Relaxed structures: I-42d AgAlS2(101) on Fm-3m PbSe(110)

3 cells of AgAlS2(101) on 4 of PbSe(110), with [13-1] along [1-1-1]; the film is strained by +4.5% and +1.5% in the plane and −3.0% along its normal. The learned potential PET-MAD placed the film on the substrate, for up to three pairs of terminations. DFT then relaxed up to 6 Å on each side of the interface, with the rest of the substrate held and the rest of the film rigid, and the same atoms of each slab alone.

The interface (24 Ag, 24 Al, 44 Pb, 48 S and 44 Se atoms), relaxed in r2SCAN+rVV10:
184
Lattice="8.6904 6.145 0 -8.6904 6.145 0 0 0 56" pbc="T T F"
Se -0.003 2.986 7.127
Se -4.348 9.132 7.127
Se -0.003 9.132 7.127
Se 4.342 9.132 7.127
Pb 0.002 0.197 7.165
Pb -4.343 6.342 7.165
Pb 0.002 6.342 7.165
Pb 4.347 6.342 7.165
Pb -2.175 3.083 9.071
Pb 2.17 3.083 9.071
Se -6.516 6.138 9.095
Se -2.171 6.138 9.095
Se 2.174 6.138 9.095
Se 6.519 6.138 9.095
Pb -2.175 9.228 9.071
Pb 2.17 9.228 9.071
Pb 0.001 0.026 11.478
Se 0.002 3.039 11.479
Pb -4.344 6.171 11.478
Pb 0.001 6.171 11.478
Pb 4.347 6.171 11.478
Se -4.343 9.184 11.479
Se 0.002 9.184 11.479
Se 4.347 9.184 11.479
Pb -2.173 3.072 13.561
Pb 2.173 3.072 13.561
Se -6.518 6.145 13.561
Se -2.173 6.145 13.561
Se 2.173 6.145 13.561
Se 6.518 6.145 13.561
Pb -2.173 9.217 13.561
Pb 2.173 9.217 13.561
Pb 0 0 15.733
Se -4.345 3.072 15.733
Se 0 3.072 15.733
Se 4.345 3.072 15.733
Pb -4.345 6.145 15.733
Pb 0 6.145 15.733
Pb 4.345 6.145 15.733
Se 0 9.217 15.733
Pb -2.173 3.072 17.906
Pb 2.173 3.072 17.906
Se -6.518 6.145 17.906
Se -2.173 6.145 17.906
Se 2.173 6.145 17.906
Se 6.518 6.145 17.906
Pb -2.173 9.217 17.906
Pb 2.173 9.217 17.906
Pb 0 0 20.078
Se -4.345 3.072 20.078
Se 0 3.072 20.078
Se 4.345 3.072 20.078
Pb -4.345 6.145 20.078
Pb 0 6.145 20.078
Pb 4.345 6.145 20.078
Se 0 9.217 20.078
Pb -2.173 3.072 22.251
Pb 2.173 3.072 22.251
Se -6.518 6.145 22.251
Se -2.173 6.145 22.251
Se 2.173 6.145 22.251
Se 6.518 6.145 22.251
Pb -2.173 9.217 22.251
Pb 2.173 9.217 22.251
Se 0.058 9.179 24.296
Pb -0.007 0.013 24.411
Se 4.199 3.049 24.367
Se -4.279 3.071 24.378
Pb -4.359 6.113 24.4
Pb 0.021 6.157 24.388
Pb 4.346 6.174 24.412
Se -0.025 3.065 24.611
Se 6.483 6.095 26.434
Pb -2.061 9.192 26.41
Pb -2.083 3.081 26.631
Se -6.537 6.15 26.699
Se -2.161 6.065 26.693
Pb 2.11 9.212 26.739
Pb 2.344 3.116 26.784
Se 2.257 6.117 26.819
Se -0.143 9.187 28.438
Pb 8.613 6.09 28.576
Se -3.907 9.085 28.67
Pb -4.307 6.143 28.802
Pb 0.007 6.318 28.834
Pb 4.438 6.38 28.843
Se 0.037 3.035 28.86
Se 3.614 9.153 29.277
S 3.063 4.884 30.754
S -2.294 5.117 30.767
Al -0.98 3.266 31.03
S 0.923 11.31 31.03
Al -4.113 9.375 31.054
Al 2.142 9.4 31.18
S 6.622 7.403 31.381
S -5.028 7.381 31.638
S 0.832 7.556 31.604
Al 7.769 5.623 32.243
Al -3.794 5.614 32.394
Al 1.801 5.667 32.411
S -2.428 10.036 32.47
S 0.405 3.865 32.751
S -5.129 3.822 32.874
Ag 4.956 7.837 33.279
Ag 1.879 1.854 33.398
Ag -0.993 8.097 33.35
S -8.499 6.173 34.132
S 3.143 6.153 34.144
S -2.586 6.235 34.178
Ag 4.865 4.255 34.667
Ag -1.08 4.277 34.834
Ag 1.855 10.474 34.758
S -2.454 2.239 35.487
S -5.319 8.428 35.484
S 0.465 8.421 35.488
Al -3.886 6.718 35.951
Al 1.907 6.718 35.951
Al 7.701 6.718 35.951
S -5.017 4.821 36.533
S 0.776 4.821 36.533
S 6.57 4.821 36.533
Al -3.885 2.926 37.12
Al 1.909 2.926 37.12
Al -0.988 9.071 37.12
S 0.487 1.195 37.553
S -2.409 7.34 37.553
S 3.384 7.34 37.553
Ag -6.844 5.284 38.292
Ag -1.051 5.284 38.292
Ag 4.743 5.284 38.292
S -2.648 3.377 38.954
S 3.145 3.377 38.954
S 0.249 9.522 38.954
Ag -1.055 1.47 39.613
Ag -3.952 7.614 39.613
Ag 1.842 7.614 39.613
S -5.304 5.556 40.355
S 0.489 5.556 40.355
S 6.283 5.556 40.355
Al -3.886 3.821 40.79
Al 1.907 3.821 40.79
Al -0.99 9.966 40.79
S 0.776 1.925 41.372
S -2.12 8.07 41.372
S 3.673 8.07 41.372
Al -6.782 6.174 41.958
Al -0.988 6.174 41.958
Al 4.806 6.174 41.958
S -2.409 4.443 42.391
S 3.384 4.443 42.391
S 0.487 10.588 42.391
Ag -1.051 2.387 43.131
Ag -3.947 8.532 43.131
Ag 1.846 8.532 43.131
S -5.545 6.625 43.792
S 0.248 6.625 43.792
S 6.042 6.625 43.792
Ag -3.906 4.771 44.477
Ag 1.887 4.771 44.477
Ag -1.01 10.916 44.477
S 0.494 2.749 45.181
S -2.403 8.894 45.181
S 3.391 8.894 45.181
Al -6.759 7.181 45.615
Al -0.966 7.181 45.615
Al 4.828 7.181 45.615
S -2.09 5.293 46.229
S 3.704 5.293 46.229
S 0.807 11.438 46.229
Al -0.881 3.439 46.896
Al -3.778 9.584 46.896
Al 2.016 9.584 46.896
S -5.163 7.736 47.162
S 0.63 7.736 47.162
S 6.424 7.736 47.162
Ag -4.205 5.36 47.579
Ag 1.589 5.36 47.579
Ag 7.383 5.36 47.579
Ag 1.784 2.582 48.407
Ag -1.112 8.727 48.407
Ag 4.681 8.727 48.407
S -0.04 3.977 48.868
S -2.937 10.122 48.868
S 2.857 10.122 48.868

The strained slab of I-42d AgAlS2(101) alone (24 Ag, 24 Al and 48 S atoms), relaxed in r2SCAN+rVV10:
96
Lattice="8.6904 6.145 0 -8.6904 6.145 0 0 0 32" pbc="T T F"
S -2.398 4.978 6.924
S 3.396 4.978 6.924
S 0.5 11.123 6.924
S -5.017 7.483 7.717
S 0.777 7.483 7.717
S 6.57 7.483 7.717
Al -1.325 3.391 7.931
Al 4.469 3.391 7.931
Al 1.573 9.536 7.931
Al -3.843 5.685 8.447
Al 1.95 5.685 8.447
Al 7.744 5.685 8.447
S -5.217 3.865 8.969
S 0.576 3.865 8.969
S -2.32 10.011 8.969
Ag 1.968 1.762 9.555
Ag -0.929 7.907 9.555
Ag 4.865 7.907 9.555
S -8.46 6.186 10.329
S -2.666 6.186 10.329
S 3.127 6.186 10.329
Ag -1.025 4.304 10.941
Ag 4.769 4.304 10.941
Ag 1.872 10.45 10.941
S -2.422 2.272 11.7
S -5.319 8.418 11.7
S 0.475 8.418 11.7
Al -3.882 6.713 12.152
Al 1.911 6.713 12.152
Al 7.705 6.713 12.152
S -5.013 4.817 12.734
S 0.78 4.817 12.734
S 6.574 4.817 12.734
Al -3.881 2.921 13.321
Al 1.913 2.921 13.321
Al -0.984 9.066 13.321
S 0.491 1.19 13.754
S -2.405 7.335 13.754
S 3.388 7.335 13.754
Ag -6.84 5.279 14.493
Ag -1.047 5.279 14.493
Ag 4.747 5.279 14.493
S -2.644 3.372 15.155
S 3.149 3.372 15.155
S 0.253 9.517 15.155
Ag -1.051 1.465 15.814
Ag -3.948 7.61 15.814
Ag 1.846 7.61 15.814
S -5.3 5.551 16.556
S 0.493 5.551 16.556
S 6.287 5.551 16.556
Al -3.882 3.817 16.991
Al 1.911 3.817 16.991
Al -0.986 9.962 16.991
S 0.78 1.92 17.573
S -2.116 8.065 17.573
S 3.677 8.065 17.573
Al -6.777 6.17 18.16
Al -0.984 6.17 18.16
Al 4.81 6.17 18.16
S -2.406 4.438 18.593
S 3.388 4.438 18.593
S 0.491 10.583 18.593
Ag -1.047 2.383 19.332
Ag -3.943 8.528 19.332
Ag 1.85 8.528 19.332
S -5.541 6.62 19.994
S 0.253 6.62 19.994
S 6.046 6.62 19.994
Ag -3.902 4.767 20.679
Ag 1.891 4.767 20.679
Ag -1.006 10.912 20.679
S 0.498 2.745 21.382
S -2.399 8.89 21.382
S 3.395 8.89 21.382
Al -6.755 7.177 21.816
Al -0.962 7.177 21.816
Al 4.832 7.177 21.816
S -2.086 5.288 22.43
S 3.708 5.288 22.43
S 0.811 11.433 22.43
Al -0.877 3.434 23.097
Al -3.774 9.579 23.097
Al 2.02 9.579 23.097
S -5.159 7.732 23.363
S 0.634 7.732 23.363
S 6.428 7.732 23.363
Ag -4.201 5.355 23.781
Ag 1.593 5.355 23.781
Ag 7.387 5.355 23.781
Ag 1.788 2.578 24.609
Ag -1.108 8.723 24.609
Ag 4.685 8.723 24.609
S -0.036 3.973 25.069
S -2.933 10.118 25.069
S 2.861 10.118 25.069

The interface (24 Ag, 24 Al, 44 Pb, 48 S and 44 Se atoms), relaxed in r2SCAN+rVV10:
184
Lattice="8.6904 6.145 0 -8.6904 6.145 0 0 0 56" pbc="T T F"
Se -0.003 2.986 7.131
Se -4.348 9.132 7.131
Se -0.003 9.132 7.131
Se 4.342 9.132 7.131
Pb 0.002 0.197 7.169
Pb -4.343 6.342 7.169
Pb 0.002 6.342 7.169
Pb 4.347 6.342 7.169
Pb -2.175 3.083 9.075
Pb 2.17 3.083 9.075
Se -6.516 6.138 9.099
Se -2.171 6.138 9.099
Se 2.174 6.138 9.099
Se 6.519 6.138 9.099
Pb -2.175 9.228 9.075
Pb 2.17 9.228 9.075
Pb 0.001 0.026 11.482
Se 0.002 3.039 11.483
Pb -4.344 6.171 11.482
Pb 0.001 6.171 11.482
Pb 4.347 6.171 11.482
Se -4.343 9.184 11.483
Se 0.002 9.184 11.483
Se 4.347 9.184 11.483
Pb -2.173 3.072 13.565
Pb 2.173 3.072 13.565
Se -6.518 6.145 13.565
Se -2.173 6.145 13.565
Se 2.173 6.145 13.565
Se 6.518 6.145 13.565
Pb -2.173 9.217 13.565
Pb 2.173 9.217 13.565
Pb 0 0 15.737
Se -4.345 3.072 15.737
Se 0 3.072 15.737
Se 4.345 3.072 15.737
Pb -4.345 6.145 15.737
Pb 0 6.145 15.737
Pb 4.345 6.145 15.737
Se 0 9.217 15.737
Pb -2.173 3.072 17.91
Pb 2.173 3.072 17.91
Se -6.518 6.145 17.91
Se -2.173 6.145 17.91
Se 2.173 6.145 17.91
Se 6.518 6.145 17.91
Pb -2.173 9.217 17.91
Pb 2.173 9.217 17.91
Pb 0 0 20.083
Se -4.345 3.072 20.083
Se 0 3.072 20.083
Se 4.345 3.072 20.083
Pb -4.345 6.145 20.083
Pb 0 6.145 20.083
Pb 4.345 6.145 20.083
Se 0 9.217 20.083
Pb -2.173 3.072 22.255
Pb 2.173 3.072 22.255
Se -6.518 6.145 22.255
Se -2.173 6.145 22.255
Se 2.173 6.145 22.255
Se 6.518 6.145 22.255
Pb -2.173 9.217 22.255
Pb 2.173 9.217 22.255
Se 0.009 3.07 24.349
Pb -4.318 6.112 24.327
Pb 0.072 6.125 24.351
Se -4.29 9.25 24.441
Se 4.292 9.238 24.426
Pb -0.002 12.275 24.378
Pb 4.396 6.137 24.475
Se 0.054 9.262 24.47
Se -2.206 6.156 26.367
Pb 2.196 3.068 26.647
Se 2.152 6.168 26.572
Pb -2.095 2.997 26.652
Pb 2.205 9.191 26.688
Pb -2.163 9.255 26.689
Se 6.516 6.144 26.808
Se -6.491 6.152 26.763
Pb -0.081 6.019 28.493
Pb -4.171 6.055 28.467
Se 0.02 3.154 28.689
Se 4.314 3.181 28.667
Se -4.178 3.16 28.83
Pb 4.403 6.065 28.806
Se 0.036 9.386 28.915
Pb -8.23 6.115 29.147
Ag -1.926 2.272 30.27
Ag 1.58 8.289 30.654
Ag -4.584 8.077 30.919
S -5.879 5.9 30.955
S 6.187 6.037 30.987
S 0.483 5.967 31.194
Ag -4.006 4.044 31.424
Ag -0.979 10.062 31.37
Ag 1.66 3.922 31.994
S 0.327 1.875 32.377
S -2.42 8.098 32.359
S 3.372 8.123 32.432
Al -0.953 6.384 32.813
Al 4.89 6.418 32.76
Al -6.879 6.373 32.882
S -2.207 4.484 33.223
S 3.738 4.477 33.254
S 0.664 10.582 33.348
Al -1.067 2.63 33.982
Al -3.885 8.737 33.974
Al 1.843 8.738 34.009
S 0.414 7.038 34.52
S -5.372 7.061 34.45
S 6.195 7.078 34.489
Ag 1.92 4.999 35.021
Ag -3.919 5.02 35.063
Ag -1.069 11.197 35.108
S 0.151 3.229 35.807
S -2.746 9.374 35.807
S 3.047 9.374 35.807
Ag 1.744 1.321 36.466
Ag -1.153 7.467 36.466
Ag 4.641 7.466 36.466
S -2.506 5.408 37.208
S 3.288 5.408 37.208
S 0.391 11.553 37.208
Al -1.088 3.673 37.643
Al 4.706 3.673 37.643
Al 1.809 9.818 37.643
S -2.219 1.777 38.225
S -5.115 7.922 38.225
S 0.678 7.922 38.225
Al -3.983 6.026 38.812
Al 1.811 6.026 38.812
Al 7.604 6.026 38.812
S -5.404 4.295 39.245
S 0.389 4.295 39.245
S -2.508 10.44 39.245
Ag 1.748 2.239 39.985
Ag -1.149 8.384 39.985
Ag 4.645 8.384 39.985
S 0.151 0.332 40.646
S -2.746 6.477 40.646
S 3.047 6.477 40.646
Ag -1.153 4.57 41.305
Ag 4.641 4.57 41.305
Ag 1.744 10.715 41.305
S -2.506 2.511 42.047
S 3.288 2.511 42.047
S 0.391 8.656 42.047
Al -1.088 0.776 42.482
Al -3.984 6.922 42.482
Al 1.809 6.922 42.482
S -5.115 5.025 43.064
S 0.678 5.025 43.064
S 6.472 5.025 43.064
Al -3.983 3.13 43.651
Al 1.811 3.13 43.651
Al -1.086 9.275 43.651
S 0.389 1.398 44.084
S -2.508 7.543 44.084
S 3.286 7.543 44.084
Ag -6.933 5.522 44.869
Ag -1.139 5.522 44.869
Ag 4.655 5.522 44.869
S -2.761 3.637 45.477
S 3.032 3.637 45.477
S 0.136 9.782 45.477
Ag -1.013 1.894 46.212
Ag -3.91 8.039 46.212
Ag 1.884 8.039 46.212
S -5.315 5.96 46.828
S 0.479 5.96 46.828
S 6.272 5.96 46.828
Al -3.946 4.138 47.358
Al 1.848 4.138 47.358
Al -1.049 10.283 47.358
Al -7.234 6.436 47.837
Al -1.44 6.436 47.837
Al 4.353 6.436 47.837
S 0.667 2.342 48.079
S -2.23 8.487 48.079
S 3.564 8.487 48.079
S -2.491 4.846 48.87
S 3.303 4.845 48.87
S 0.406 10.991 48.87

The strained slab of I-42d AgAlS2(101) alone (24 Ag, 24 Al and 48 S atoms), relaxed in r2SCAN+rVV10:
96
Lattice="8.6904 6.145 0 -8.6904 6.145 0 0 0 32" pbc="T T F"
S -5.92 5.849 6.942
S -0.126 5.848 6.942
S 5.668 5.849 6.942
Ag -1.166 1.079 7.352
Ag -4.063 7.225 7.352
Ag 1.731 7.224 7.353
Ag -4.259 4.468 8.207
Ag 1.535 4.468 8.207
Ag -1.362 10.613 8.207
S 0.538 2.107 8.628
S -2.358 8.252 8.628
S 3.435 8.252 8.627
Al -6.763 6.412 8.904
Al -0.97 6.412 8.904
Al 4.824 6.412 8.904
S -2.167 4.549 9.562
S 3.627 4.549 9.562
S 0.73 10.694 9.562
Al -1.045 2.661 10.184
Al -3.942 8.806 10.184
Al 1.851 8.806 10.184
S -5.39 7.102 10.615
S 0.403 7.102 10.615
S 6.197 7.102 10.615
Ag -3.98 5.077 11.306
Ag 1.814 5.077 11.306
Ag -1.083 11.222 11.306
S 0.163 3.227 12.006
S -2.734 9.371 12.006
S 3.059 9.371 12.006
Ag 1.756 1.319 12.665
Ag -1.141 7.464 12.665
Ag 4.653 7.464 12.665
S -2.494 5.406 13.407
S 3.3 5.406 13.407
S 0.403 11.551 13.407
Al -1.076 3.671 13.842
Al 4.718 3.671 13.842
Al 1.821 9.816 13.842
S -2.207 1.775 14.424
S -5.103 7.92 14.424
S 0.69 7.92 14.424
Al -3.971 6.024 15.011
Al 1.823 6.024 15.011
Al 7.616 6.024 15.011
S -5.392 4.293 15.444
S 0.401 4.293 15.444
S -2.496 10.438 15.444
Ag 1.76 2.237 16.184
Ag -1.137 8.382 16.184
Ag 4.657 8.382 16.184
S 0.162 0.33 16.845
S -2.734 6.475 16.845
S 3.059 6.475 16.845
Ag -1.141 4.568 17.504
Ag 4.653 4.568 17.504
Ag 1.756 10.713 17.504
S -2.494 2.509 18.246
S 3.3 2.509 18.246
S 0.403 8.654 18.246
Al -1.076 0.774 18.681
Al -3.972 6.92 18.681
Al 1.821 6.92 18.681
S -5.103 5.023 19.263
S 0.69 5.023 19.263
S 6.484 5.023 19.263
Al -3.971 3.127 19.85
Al 1.823 3.127 19.85
Al -1.074 9.273 19.85
S 0.401 1.396 20.283
S -2.496 7.541 20.283
S 3.298 7.541 20.283
Ag -6.921 5.52 21.068
Ag -1.127 5.52 21.068
Ag 4.667 5.52 21.068
S -2.749 3.635 21.676
S 3.044 3.635 21.676
S 0.148 9.78 21.676
Ag -1.001 1.892 22.412
Ag -3.898 8.037 22.412
Ag 1.896 8.037 22.412
S -5.303 5.958 23.027
S 0.491 5.958 23.027
S 6.284 5.958 23.027
Al -3.934 4.136 23.558
Al 1.86 4.136 23.558
Al -1.037 10.281 23.558
Al -7.222 6.434 24.036
Al -1.428 6.434 24.036
Al 4.365 6.434 24.036
S 0.679 2.34 24.279
S -2.218 8.485 24.279
S 3.576 8.485 24.279
S -2.479 4.843 25.069
S 3.315 4.843 25.069
S 0.418 10.988 25.069
